Relaxed structures: amorphous SiO2/HfO2 with an oxide layer of 75% U and 25% Ac

Each slab has the added oxide between SiO2 below and HfO2 above. Learned potentials melted, quenched and relaxed it. DFT then relaxed only its middle, for up to 12 steps.

A slab (Ac2Hf24O117Si24U6), relaxed in r2SCAN:
173
Lattice="10.5 0 0 0 10.5 0 0 0 30" pbc="T T F"
O 7.251 0.693 5.098
O 0.292 7.362 5.129
O 4.544 0.043 5.182
O 9.718 9.804 5.214
O 3.735 7.748 5.323
O 1.915 9.595 5.253
O 0.119 4.393 5.546
O 5.562 2.706 5.572
Si 5.759 1.071 5.735
Si 0.486 8.895 5.698
Si 3.477 9.357 5.704
Si 8.717 0.44 5.83
O 9.642 1.796 5.828
O 4.323 5.068 5.828
Si 0.344 5.976 6.025
Si 3.5 6.407 6.285
Si 5.507 4.121 6.444
Si 10.071 3.192 6.541
O 1.92 6.02 6.503
O 6.832 5.11 6.575
O 9.479 6.137 6.955
O 5.866 0.78 7.331
O 8.721 3.647 7.305
O 0.529 8.757 7.332
O 3.595 9.379 7.332
O 8.28 10.356 7.301
Si 8.234 5.179 7.442
O 4.152 6.838 7.712
O 6.113 8.684 7.718
O 0.654 3.058 7.757
O 5.189 3.599 7.952
Si 6.819 10.139 7.984
Si 4.563 8.34 8.136
O 0.574 0.648 8.328
O 2.975 2.241 8.705
Si 0.458 9.596 8.704
Si 1.353 2.03 8.767
O 7.86 5.636 8.957
Si 4.267 3.119 9.224
O 1.796 9.09 9.474
O 6.775 10.156 9.628
O 4.547 8.672 9.704
O 9.732 9.157 9.692
O 5.325 2.201 10.073
O 3.734 4.372 10.16
O 0.918 2.294 10.268
O 8.604 2.378 10.336
Si 7.724 6.311 10.41
O 6.806 7.624 10.426
O 2.842 6.822 10.518
Si 5.952 8.999 10.487
Si 2.237 8.299 10.802
O 9.155 6.842 10.98
Si 10.053 2.452 11.136
Si 9.799 8.34 11.092
Si 3.42 5.51 11.305
U 6.837 2.373 11.523
O 7.191 5.195 11.477
O 0.8 7.925 11.533
O 10.147 3.887 11.795
O 2.935 9.347 11.774
O 4.815 6.065 12.011
O 5.522 9.42 11.959
O 10.094 1.117 12.096
O 7.515 0.513 12.164
O 9.19 9.112 12.342
O 5.38 3.6 12.402
Si 5.976 5.097 12.601
O 2.514 5.18 12.588
Si 8.972 0.176 12.768
O 7.826 2.957 12.937
Si 4.141 9.449 12.861
Ac 0.19 5.634 13.114
O 4.053 0.445 13.548
O 4.024 8.235 13.86
O 6.241 5.365 14.156
O 9.029 0.355 14.365
O 6.414 1.315 14.81
O 8.819 5.742 14.87
Ac 3.776 6.185 14.856
O 1.57 1.652 14.984
O 4.062 3.149 15.12
O 1.26 6.652 15.055
U 4.101 1.382 15.439
O 9.178 2.921 15.739
U 7.7 4.752 15.946
U 7.899 1.079 15.963
O 1.155 4.282 16.011
O 7.381 9.467 16.133
O 4.126 10.157 16.1
O 5.187 7.754 16.199
U 0.742 2.289 16.522
O 6.712 3.312 16.519
Si 1.069 5.893 16.477
O 9.539 0.802 17.157
O 6.566 5.858 17.169
O 10.148 6.123 17.239
O 2.49 6.199 17.244
O 2.696 1.632 17.286
U 5.836 9.057 17.324
O 6.205 0.77 17.392
O 0.383 2.708 18.394
O 7.253 8.085 18.661
O 4.597 7.686 18.842
O 7.994 2.446 19.055
O 4.516 5.142 19.133
O 1.096 7.685 19.077
O 4.604 10.241 19.083
O 1.055 0.136 19.172
O 4.624 2.318 19.153
O 1.123 5.122 19.228
O 8.13 5.339 19.199
O 7.997 10.44 19.237
Hf 2.976 1.05 19.268
Hf 6.249 6.292 19.257
Hf 9.987 6.332 19.267
Hf 2.801 6.396 19.289
Hf 9.657 1.109 19.371
Hf 6.335 1.26 19.509
O 2.593 2.562 20.532
O 9.592 7.886 20.519
Hf 1.028 9.077 20.548
Hf 4.526 3.761 20.606
Hf 8.056 3.812 20.602
Hf 7.9 8.96 20.597
Hf 1.001 3.775 20.682
Hf 4.539 8.895 20.665
O 9.842 2.578 20.793
O 2.833 7.819 20.806
O 6.246 7.74 20.894
O 6.331 2.648 20.97
O 6.281 5.096 21.002
O 2.844 10.341 21.021
O 2.817 5.078 21.081
O 9.828 5.128 21.072
O 6.228 10.365 21.083
O 9.799 10.354 21.057
O 1.037 3.96 22.732
O 4.537 3.958 22.73
O 8.034 3.961 22.733
O 1.039 9.211 22.729
O 4.535 9.207 22.73
O 8.034 9.21 22.727
O 1.037 1.237 22.924
O 4.536 1.234 22.925
O 8.036 1.236 22.924
O 1.036 6.485 22.923
O 4.536 6.483 22.924
O 8.035 6.485 22.924
Hf 2.785 0.12 23.216
Hf 6.285 0.12 23.215
Hf 9.786 0.123 23.211
Hf 2.785 5.369 23.213
Hf 6.285 5.369 23.215
Hf 9.785 5.371 23.216
Hf 1.038 2.705 24.316
Hf 4.537 2.704 24.313
Hf 8.036 2.705 24.315
Hf 1.037 7.956 24.311
Hf 4.536 7.953 24.314
Hf 8.036 7.956 24.311
O 2.786 1.555 24.742
O 6.287 1.555 24.741
O 9.786 1.557 24.739
O 2.787 3.997 24.686
O 6.284 3.996 24.688
O 9.786 3.999 24.688
O 2.785 6.805 24.738
O 6.286 6.805 24.74
O 9.786 6.808 24.739
O 2.785 9.246 24.687
O 6.287 9.246 24.686
O 9.785 9.249 24.681

A slab (Ac2Hf24O117Si24U6), relaxed in r2SCAN:
173
Lattice="10.5 0 0 0 10.5 0 0 0 30" pbc="T T F"
O 6.674 5.241 5.055
O 9.338 4.465 5.195
O 5.724 2.921 5.299
O 8.583 6.984 5.284
O 5.652 0.36 5.428
O 3.814 4.537 5.51
O 0.122 8.522 5.526
O 7.84 9.416 5.523
O 0.932 2.723 5.571
Si 8.158 5.497 5.684
O 5.369 8.294 5.675
O 1.144 0.239 5.769
Si 5.435 4.437 5.753
O 3.397 1.702 5.862
O 3.029 6.829 5.891
Si 9.041 8.372 5.941
Si 5.002 1.686 6.045
Si 0.051 3.935 6.149
Si 6.322 9.556 6.089
Si 1.845 1.586 6.272
O 1.177 5.092 6.371
O 2.973 9.179 6.416
Si 1.333 9.261 6.373
Si 2.759 5.348 6.473
Si 4.019 7.942 6.507
O 5.596 4.886 7.316
O 8.157 5.403 7.312
O 9.838 3.473 7.544
O 5.412 1.902 7.59
O 8.956 8.503 7.562
O 6.14 9.698 7.707
O 1.737 1.59 7.891
O 4.577 7.365 7.943
O 0.969 8.95 7.93
O 3.217 5.222 8.055
Si 8.679 4.283 8.362
Si 4.744 5.787 8.369
Si 5.575 0.51 8.507
O 9.903 0.354 8.624
Si 9.995 9.21 8.575
O 7.448 3.324 8.82
Si 0.802 1.096 9.122
O 4.226 0.009 9.214
O 6.591 0.966 9.686
O 9.28 4.986 9.695
O 5.246 5.728 9.864
O 9.685 8.734 10.037
O 1.69 10.481 9.952
Si 6.919 2.514 10.119
O 0.639 2.281 10.248
Si 3.21 0.33 10.413
O 3.2 1.943 10.7
O 5.673 3.311 10.762
Si 5.752 4.9 11.153
O 7.989 2.175 11.259
Si 8.911 5.192 11.265
Si 1.805 2.419 11.419
O 7.307 5.228 11.411
Ac 8.493 9.993 11.559
O 9.443 6.611 11.825
O 6.282 8.839 11.803
O 3.508 9.984 11.78
O 1.895 3.867 12.086
O 9.513 3.989 12.176
O 4.88 5.319 12.425
O 1.672 1.267 12.588
Si 8.861 2.549 12.641
O 0.48 8.602 12.709
O 9.646 1.184 12.792
Si 10.361 7.116 13.055
O 1.031 6.058 13.291
U 5.391 9.346 13.441
U 2.011 9.939 13.426
Si 1.569 4.53 13.544
O 6.758 0.074 13.566
O 3.761 8.168 13.595
O 7.862 2.808 13.875
O 6.074 7.383 14.19
O 9.382 7.391 14.344
O 3.617 0.256 14.378
O 2.961 4.809 14.384
U 4.601 6.048 14.392
O 0.657 3.667 14.48
O 0.869 10.252 14.948
O 5.799 4.637 15.12
O 8.579 5.032 15.516
O 1.934 7.948 15.473
Hf 7.306 3.397 15.612
Si 8.866 6.606 15.717
O 5.783 2.018 16.097
O 5.505 9.652 16.058
O 4.528 6.688 16.334
O 7.624 7.335 16.408
U 4.286 0.879 16.552
U 0.763 8.712 16.621
O 10.228 6.658 16.659
Ac 0.251 4.061 16.759
O 3.102 2.342 17.023
O 8.524 2.831 17.111
Hf 5.811 7.971 17.099
O 2.893 10.051 17.073
O 9.794 9.599 17.252
O 1.635 8.346 18.608
O 4.584 8.387 18.72
O 1.603 4.057 18.777
O 7.025 7.909 18.831
O 4.457 0.897 18.857
O 7.133 0.885 18.875
O 7.086 4.558 18.912
O 4.408 4.172 18.965
O 9.583 4.547 19.008
O 1.902 0.933 19.13
O 9.502 7.908 19.141
O 9.596 0.987 19.166
Hf 8.272 2.703 19.185
Hf 3.074 2.758 19.266
Hf 3.087 9.763 19.263
Hf 8.361 9.799 19.336
Hf 8.243 6.166 19.383
Hf 5.61 4.49 20.443
Hf 5.772 0.959 20.497
Hf 0.516 4.4 20.488
U 0.555 7.897 20.502
Hf 5.616 7.905 20.523
Hf 0.525 1.058 20.581
O 6.841 2.703 20.646
O 1.592 6.263 20.571
O 6.927 9.676 20.737
O 6.928 6.263 20.811
O 1.691 9.602 20.841
O 1.67 2.748 20.894
O 9.614 2.772 20.929
O 4.336 2.574 20.982
O 9.611 6.174 20.993
O 4.448 6.271 20.983
O 4.339 9.704 20.953
O 9.661 9.668 20.961
O 0.258 0.947 22.66
O 5.506 0.939 22.655
O 5.5 4.442 22.651
O 0.252 4.456 22.657
O 5.508 7.937 22.658
O 0.26 7.961 22.667
O 2.971 4.445 22.843
O 2.977 0.945 22.852
O 8.227 0.946 22.856
O 8.224 4.451 22.85
O 2.978 7.948 22.855
O 8.23 7.95 22.862
Hf 4.088 2.696 23.132
Hf 9.337 2.7 23.137
Hf 4.091 6.194 23.134
Hf 9.342 6.2 23.146
Hf 4.093 9.695 23.139
Hf 9.346 9.7 23.151
Hf 1.504 0.949 24.245
Hf 6.753 0.943 24.243
Hf 1.503 4.448 24.24
Hf 6.749 4.444 24.238
Hf 6.754 7.943 24.247
Hf 1.509 7.95 24.25
O 0.203 2.707 24.611
O 5.452 2.695 24.609
O 0.211 6.204 24.62
O 5.456 6.188 24.612
O 0.209 9.708 24.631
O 5.457 9.692 24.616
O 2.647 2.699 24.662
O 7.894 2.696 24.662
O 2.653 6.194 24.661
O 7.899 6.193 24.671
O 2.652 9.7 24.667
O 7.899 9.697 24.673

A slab (Ac2Hf24O117Si24U6), relaxed in r2SCAN:
173
Lattice="10.5 0 0 0 10.5 0 0 0 30" pbc="T T F"
O 9.456 5.36 5.057
O 6.75 5.894 5.079
O 4.896 7.964 5.053
O 4.37 0.25 5.353
O 1.628 4.806 5.439
O 0.571 7.324 5.353
O 4.18 5.397 5.511
O 2.514 9.02 5.455
Si 5.356 6.507 5.672
O 6.089 2.103 5.82
O 3.513 2.834 5.798
Si 0.357 5.767 5.792
Si 4.083 9.208 5.777
O 0.042 10.028 5.807
Si 8.049 5.33 5.884
Si 1.043 8.726 6.014
Si 3.06 4.377 6.112
Si 4.574 1.642 6.171
O 7.927 3.803 6.392
O 8.487 1.21 6.589
Si 7.349 2.369 6.801
Si 9.803 0.37 7.011
O 8.207 6.273 7.204
O 5.62 6.753 7.255
O 0.142 5.611 7.413
O 4.476 9.098 7.358
O 1.114 8.47 7.606
O 0.369 1.413 7.716
O 2.906 4.525 7.735
O 4.504 1.344 7.776
O 9.441 9.755 8.14
Si 4.758 7.742 8.192
O 6.78 2.412 8.337
Si 9.351 6.058 8.318
O 3.315 7.041 8.358
Si 0.017 8.71 8.764
Si 5.6 1.474 8.975
Si 2.849 5.607 8.956
O 9.601 7.436 9.093
Si 0.821 1.759 9.21
O 2.264 1.077 9.393
O 6.34 0.102 9.496
O 9.372 4.973 9.546
O 5.632 8.038 9.488
O 0.924 3.314 9.551
O 1.434 5.771 9.745
O 3.9 5.188 10.105
O 0.767 9.183 10.136
O 4.63 1.863 10.24
Si 0.341 4.657 10.211
O 10.27 1.167 10.304
Si 5.593 9.418 10.317
O 4.03 9.842 10.434
Si 3.379 0.836 10.529
Si 4.285 5.356 11.655
O 0.298 4.552 11.83
O 5.515 6.401 11.771
O 6.142 9.045 11.792
U 0.41 10.428 11.818
O 2.575 0.784 11.936
O 4.657 3.86 12.131
O 9.395 9.02 12.056
O 3.176 5.946 12.712
Si 5.896 7.683 12.684
O 9.863 1.192 12.947
Si 0.087 4.916 13.394
O 7.274 7.298 13.406
O 5.309 1.757 13.608
Si 4.508 3.109 13.55
O 10.393 6.488 13.613
Hf 9.064 7.929 13.603
O 0.998 9.949 13.719
O 4.734 8.024 13.763
O 2.975 2.549 13.943
O 9.324 4.064 13.94
Ac 3.782 10.437 14.266
O 1.392 4.536 14.371
O 4.488 4.458 14.59
U 3.531 6.261 14.8
Hf 10.021 0.623 14.897
Si 1.973 3.17 15.046
O 9.057 9.324 14.975
O 2.488 7.807 15.106
O 0.917 2.002 15.394
Si 8.804 3.698 15.44
O 8.659 2.051 15.576
O 7.313 4.193 15.848
O 5.47 6.569 16.021
O 5.343 1.587 16.208
O 2.737 0.004 16.436
O 8.065 7.133 16.37
O 7.088 10.223 16.421
O 2.636 3.265 16.512
O 9.8 4.398 16.495
O 2.988 5.842 16.734
O 0.007 10.404 16.806
U 6.708 2.104 17.24
U 8.449 9.259 17.227
U 6.723 5.932 17.281
Hf 1.732 1.358 17.412
O 5.508 3.928 17.519
Ac 1.658 8.274 17.528
Hf 3.621 4.273 18.095
O 4.053 8.662 18.11
O 7.971 2.952 18.324
O 0.482 2.806 18.378
Hf 9.858 4.528 18.492
O 0.649 6.031 18.539
O 6.861 8.075 18.466
O 9.492 8.231 18.456
O 8.273 0.299 18.654
O 3.146 2.286 18.742
O 4.892 6.047 18.744
O 5.598 0.794 18.793
O 8.112 5.748 18.824
O 1.357 0.396 19.211
U 5.287 9.094 19.455
O 2.546 4.565 19.851
O 1.466 8.203 19.994
O 4.991 3.711 20.142
Hf 1.314 2.728 20.211
Hf 4.673 1.759 20.337
Hf 8.296 7.654 20.304
O 0.063 4.295 20.442
O 3.983 10.067 20.434
Hf 1.248 6.125 20.517
Hf 8.284 0.594 20.658
Hf 4.808 5.598 20.711
O 6.96 9.379 20.657
O 9.517 9.403 20.798
Hf 0.944 9.899 20.83
O 6.47 6.809 21.033
O 10.156 1.487 21.073
O 9.885 6.829 21.141
O 6.593 1.609 21.159
O 2.851 1.827 21.243
O 3.171 6.697 21.178
O 1.268 0.299 22.807
O 4.778 0.3 22.808
O 8.269 0.298 22.811
O 1.268 5.55 22.807
O 8.268 5.547 22.811
O 4.775 5.551 22.809
O 1.267 2.823 23
O 4.77 2.825 23.001
O 8.267 2.823 23.007
O 1.27 8.074 22.999
O 4.772 8.075 23.003
O 8.27 8.073 23.005
Hf 3.02 1.711 23.291
Hf 6.519 1.707 23.296
Hf 10.017 1.708 23.293
Hf 3.02 6.96 23.291
Hf 6.521 6.958 23.294
Hf 10.019 6.959 23.292
Hf 1.269 4.294 24.389
Hf 4.77 4.294 24.391
Hf 8.268 4.294 24.394
Hf 1.271 9.544 24.389
Hf 4.773 9.544 24.391
Hf 8.271 9.543 24.394
O 3.021 0.337 24.759
O 6.52 0.334 24.77
O 10.02 0.336 24.766
O 3.017 3.146 24.815
O 6.516 3.144 24.821
O 10.02 3.146 24.818
O 3.018 5.586 24.761
O 6.519 5.584 24.768
O 10.018 5.586 24.765
O 3.02 8.396 24.816
O 6.521 8.393 24.82
O 10.023 8.396 24.817

A slab (Ac2Hf24O117Si24U6), relaxed in r2SCAN:
173
Lattice="10.5 0 0 0 10.5 0 0 0 30" pbc="T T F"
O 3.771 7.743 5.064
O 9.585 5.311 5.168
O 9.933 0.17 5.343
O 9.465 2.635 5.291
O 1.26 6.575 5.341
O 5.697 9.625 5.345
O 1.648 9.165 5.442
O 7.476 1.032 5.705
O 9.752 8.157 5.721
O 6.062 6.858 5.836
Si 2.315 7.725 5.761
Si 10.224 6.617 5.906
Si 5.131 8.196 5.851
O 4.958 1.707 6.042
Si 9.016 1.282 6.059
Si 9.757 3.975 6.096
Si 0.182 9.459 6.058
Si 6.038 0.501 6.168
O 5.662 4.224 6.41
O 0.708 3.971 6.813
Si 4.71 3.021 6.98
O 3.136 3.356 7.008
Si 5.891 5.716 7.01
O 8.655 4.036 7.285
O 2.402 7.455 7.371
O 4.741 8.423 7.422
O 9.818 6.382 7.477
O 0.458 9.829 7.634
O 6.136 0.165 7.728
O 9.345 1.273 7.679
Si 1.774 3.389 7.878
O 4.539 5.926 7.901
O 7.151 5.95 7.999
Si 8.667 5.42 8.118
Si 3.788 7.325 8.178
O 1.317 1.88 8.309
Si 0.189 0.711 8.468
O 5.104 2.772 8.524
Si 5.436 1.097 8.939
O 1.874 4.519 9.039
O 4.143 0.188 9.374
O 9.042 5.117 9.668
O 3.768 7.909 9.661
O 10.327 0.541 10.039
O 1.901 9.663 9.997
Si 3.474 9.422 10.134
O 6.276 1.124 10.322
Si 2.115 4.685 10.632
O 9.727 7.219 11.04
O 2.729 3.265 11.079
Si 9.648 5.607 11.074
Si 0.925 10.402 11.051
O 3.186 5.74 11.221
O 0.654 4.996 11.34
O 6.14 6.041 11.374
O 3.821 9.321 11.739
Si 6.029 1.595 11.858
O 6.068 3.181 11.893
O 1.734 0.915 11.983
O 0.397 9.336 12.101
U 5.013 5.049 12.318
O 8.751 5.146 12.348
Si 9.83 8.17 12.359
O 8.415 8.963 12.443
O 4.527 1.244 12.551
O 7.002 0.666 12.776
Hf 2.637 2.429 12.85
Si 7.447 9.755 13.42
O 3.829 4.102 13.458
O 10.332 7.326 13.609
O 6.056 8.845 13.574
U 3.862 9.984 13.666
Si 8.287 5.366 13.885
O 4.955 6.538 13.937
O 1.305 3.289 14.062
O 6.882 4.495 14.117
O 7.669 6.868 14.188
O 2.763 1.153 14.515
Ac 1.341 5.794 14.456
Si 6.169 7.42 14.458
O 3.019 8.547 14.58
O 9.435 4.96 14.92
O 8.027 9.81 14.933
O 7.861 2.265 14.956
O 0.123 0.993 15.284
Si 6.862 3.439 15.412
O 4.762 10.328 15.414
O 5.412 2.799 15.713
U 1.405 2.217 15.964
Hf 8.606 0.882 16.126
O 6.126 7.8 16.052
O 2.886 3.363 16.374
O 3.059 6.366 16.416
O 7.446 4.239 16.692
O 0.788 4.51 16.68
Hf 4.815 1.312 16.871
U 3.936 8.263 17.016
Hf 8.102 8.275 16.959
O 9.283 6.748 17.099
O 9.757 2.283 17.227
Hf 9.303 4.772 17.174
O 6.801 0.904 17.334
O 2.698 1.044 17.307
O 9.192 9.889 17.37
O 2.171 8.69 17.534
Hf 2.535 5.007 17.767
O 4.795 9.805 17.89
O 7.425 8.133 18.71
O 4.215 7.354 18.784
O 3.872 4.197 18.868
O 4.702 1.736 18.964
U 9.775 1.498 19.247
O 7.907 2.357 19.212
O 1.134 2.717 19.214
O 9.336 4.332 19.153
O 1.296 5.773 19.168
Hf 2.686 1.049 19.442
O 0.758 0.194 19.467
Hf 6.501 0.822 19.515
Ac 1.057 8.248 19.936
O 8.45 10.464 19.97
O 3.145 9.792 20.151
O 6.219 4.652 20.511
Hf 4.58 3.496 20.588
Hf 4.48 8.315 20.645
Hf 7.778 8.514 20.644
O 5.998 9.791 20.602
Hf 7.929 3.814 20.709
U 0.851 4.452 20.816
O 9.521 7.607 21.037
O 3.016 2.046 21.096
O 6.249 2.143 21.091
O 9.713 2.303 21.131
O 2.686 4.574 21.127
O 2.831 7.318 21.204
O 6.23 7.337 21.18
O 9.638 4.917 21.477
O 0.966 3.356 22.785
O 4.472 3.355 22.779
O 7.97 3.356 22.782
O 0.971 8.606 22.795
O 4.473 8.607 22.795
O 7.974 8.61 22.796
O 0.97 0.829 22.982
O 4.471 0.827 22.981
O 7.971 0.828 22.989
O 0.972 6.081 22.983
O 4.472 6.081 22.978
O 7.971 6.083 22.983
Hf 2.721 1.945 23.265
Hf 6.22 1.943 23.267
Hf 9.72 1.946 23.271
Hf 2.722 7.198 23.276
Hf 6.221 7.198 23.275
Hf 9.722 7.199 23.277
Hf 0.97 4.609 24.369
Hf 4.471 4.608 24.363
Hf 7.969 4.607 24.367
Hf 0.971 9.863 24.378
Hf 4.47 9.862 24.378
Hf 7.971 9.86 24.382
O 2.722 3.316 24.734
O 6.219 3.314 24.736
O 9.717 3.316 24.742
O 2.721 8.568 24.749
O 2.72 0.512 24.799
O 6.217 0.509 24.803
O 9.722 0.511 24.803
O 2.722 5.756 24.797
O 6.218 5.755 24.796
O 9.72 5.756 24.797
O 6.222 8.566 24.751
O 9.723 8.568 24.752

A slab (Ac2Hf24O117Si24U6), relaxed in r2SCAN:
173
Lattice="10.5 0 0 0 10.5 0 0 0 30" pbc="T T F"
O 0.125 0.099 5.082
O 0.422 7.996 5.14
O 2.744 9.601 5.289
O 8.546 9.056 5.386
O 8.246 1.367 5.507
Si 1.164 9.407 5.548
O 8.871 6.288 5.65
O 7.656 3.997 5.691
Si 9.131 0.048 5.789
Si 9.46 7.758 5.87
O 4.395 0.877 6.239
O 6.388 6.367 6.226
O 4.925 8.612 6.304
Si 7.702 5.45 6.425
Si 7.792 2.586 6.496
Si 3.871 9.848 6.474
O 3.899 6.18 6.947
Si 5.206 7.167 6.987
O 3.931 3.467 7.05
O 6.352 2.299 7.15
O 1.158 9.436 7.16
Si 4.771 2.083 7.282
O 9.299 10.493 7.419
O 9.624 7.905 7.505
O 8.867 2.793 7.708
Si 3.706 4.853 7.882
O 7.91 5.144 8.031
Si 10.282 9.322 7.966
O 3.472 9.816 8.062
O 2.251 5.004 8.581
O 5.641 7.363 8.552
O 4.45 1.598 8.795
Si 8.786 3.986 8.819
O 4.384 4.619 9.431
Si 3.842 0.218 9.458
O 10.158 4.379 9.546
O 5.518 9.92 9.497
O 10.384 9.456 9.553
O 2.14 0.271 9.764
Si 5.718 8.357 9.811
O 7.721 3.412 9.946
Ac 7.969 0.899 10.123
Si 2.822 4.707 10.084
O 10.107 1.978 10.53
O 7.197 8.271 10.515
Si 1.216 9.726 10.522
O 1.971 3.436 10.596
Si 0.321 3.377 10.721
O 4.58 7.788 10.777
O 1.998 8.333 10.807
O 3.997 0.409 11.133
O 2.733 5.889 11.158
Si 3.162 7.421 11.457
O 6.049 1.881 11.601
O 7.81 5.862 11.583
U 6.709 4.021 11.825
Si 7.712 7.446 11.86
O 0.464 10.075 11.913
O 0.115 4.142 12.181
O 9.154 8.126 12.221
O 8.371 0.241 12.345
Si 4.895 0.97 12.309
O 5.252 4.773 12.523
Si 9.556 9.659 12.598
O 8.038 3.148 12.82
O 3.497 7.644 13.009
O 6.644 7.652 13.048
O 5.486 10.225 13.166
O 4.158 1.907 13.433
O 2.526 10.154 13.716
Si 0.195 3.941 13.755
Hf 5.069 8.475 13.822
O 10.405 2.324 14.064
O 9.852 9.905 14.194
O 1.666 4.522 14.299
O 1.066 7.775 14.621
O 9.664 4.777 14.729
U 8.767 1.408 14.879
Si 3.816 2.007 15.002
O 8.792 7.288 15.114
U 1.404 10.261 15.115
O 2.274 1.754 15.445
O 7.537 2.911 15.397
O 4.026 3.572 15.412
Si 2.838 4.652 15.49
O 3.499 6.132 15.457
O 3.747 8.838 15.551
O 6.111 7.991 15.718
O 7.791 0.105 15.786
U 0.388 6.535 15.758
O 4.663 0.962 15.907
O 10.473 0.548 16.171
Hf 8.475 4.235 16.584
U 7.949 8.141 16.584
O 9.638 2.729 16.73
O 1.885 4.606 16.823
U 4.061 7.622 16.947
O 9.987 5.643 17.122
O 10.01 8.316 17.102
O 1.916 9.996 17.12
O 7.336 5.991 17.201
O 1.805 7.145 17.303
Si 5.048 0.802 17.485
O 6 2.085 17.751
O 5.809 9.871 17.796
Ac 1.243 2.121 18.018
O 4.157 6.187 18.142
O 3.773 0.947 18.542
Hf 1.143 8.813 18.527
O 7.864 8.039 18.582
O 3.484 8.695 18.624
O 8.214 4.033 18.762
Hf 2.044 5.593 18.858
O 2.958 3.804 19.013
O 7.752 0.694 19.271
Hf 7.02 5.977 19.275
Hf 6.819 2.576 19.442
O 0.147 10.248 19.429
O 0.4 4.918 19.598
O 5.797 4.451 19.721
Hf 6.724 9.381 19.686
O 1.745 7.408 19.819
O 5.728 7.396 19.864
O 10.374 2.315 20.081
Hf 3.768 7.829 20.546
Hf 3.793 0.636 20.599
Hf 9.296 0.648 20.593
O 5.283 2.102 20.615
Hf 4.066 3.858 20.624
Hf 9.453 4.089 20.586
O 3.262 5.771 20.834
O 5.126 9.634 20.758
O 8.135 5.699 20.893
O 2.741 2.303 21.117
O 8.09 2.47 21.114
O 2.638 9.502 21.085
O 8.102 9.481 21.106
O 4.012 0.639 22.723
O 9.264 0.64 22.735
O 4.012 4.146 22.728
O 9.263 4.143 22.736
O 4.011 7.639 22.725
O 9.264 7.637 22.735
O 1.485 0.639 22.921
O 6.736 0.64 22.925
O 1.482 4.143 22.916
O 6.737 4.141 22.925
O 1.482 7.636 22.921
O 6.736 7.641 22.928
Hf 2.601 2.392 23.203
Hf 7.854 2.39 23.216
Hf 2.602 5.89 23.208
Hf 7.854 5.892 23.219
Hf 2.6 9.388 23.205
Hf 7.852 9.391 23.217
Hf 0.019 0.638 24.316
Hf 5.262 0.639 24.31
Hf 0.02 4.139 24.317
Hf 5.266 4.14 24.313
Hf 0.017 7.637 24.319
Hf 5.261 7.64 24.314
O 1.167 2.392 24.732
O 3.969 2.391 24.677
O 6.41 2.39 24.737
O 9.224 2.39 24.69
O 1.166 5.885 24.739
O 3.968 5.899 24.686
O 6.41 5.889 24.741
O 9.221 5.896 24.696
O 1.167 9.387 24.738
O 3.969 9.392 24.678
O 6.411 9.391 24.741
O 9.225 9.392 24.689
